Relaxed crystal structures

Y2W3O12 (R32), relaxed in r2SCAN:
{"group": "R32", "cell": {"a": 9.482, "c": 14.173}, "sites": [["Y", "6c", 0, 0, 0.1981], ["W", "9d", 0.2711, 0, 0], ["O", "18f", 0.1239, -0.0813, 0.0916], ["O", "18f", 0.457, 0.1592, 0.0462]]}

Y2WO6 (Ccce), relaxed in r2SCAN:
{"group": "Ccce", "origin": 2, "cell": {"a": 5.459, "b": 15.528, "c": 5.472}, "sites": [["Y", "8f", 0, 0.573, 0.25], ["W", "4a", 0, 0.25, 0.25], ["O", "8h", 0.25, 0, 0.0073], ["O", "16i", 0.179, 0.1755, 0.4272]]}

Y2WO6 (P-421m), relaxed in r2SCAN:
{"group": "P-42_1m", "cell": {"a": 5.286, "c": 8.342}, "sites": [["Y", "2a", 0, 0, 0], ["Y", "2c", 0, 0.5, 0.3224], ["W", "2c", 0, 0.5, 0.7123], ["O", "4e", 0.1691, 0.6691, 0.5566], ["O", "4e", 0.2542, 0.7542, 0.8563], ["O", "4e", 0.2718, 0.7718, 0.2016]]}

Y2WO6 (I-42m), relaxed in r2SCAN:
{"group": "I-42m", "cell": {"a": 5.296, "c": 16.652}, "sites": [["Y", "4c", 0, 0.5, 0], ["Y", "4e", 0, 0, 0.3401], ["W", "4e", 0, 0, 0.145], ["O", "8i", 0.1692, 0.1692, 0.2224], ["O", "8i", 0.2572, 0.2572, 0.072], ["O", "8i", 0.2262, 0.2262, -0.1007]]}
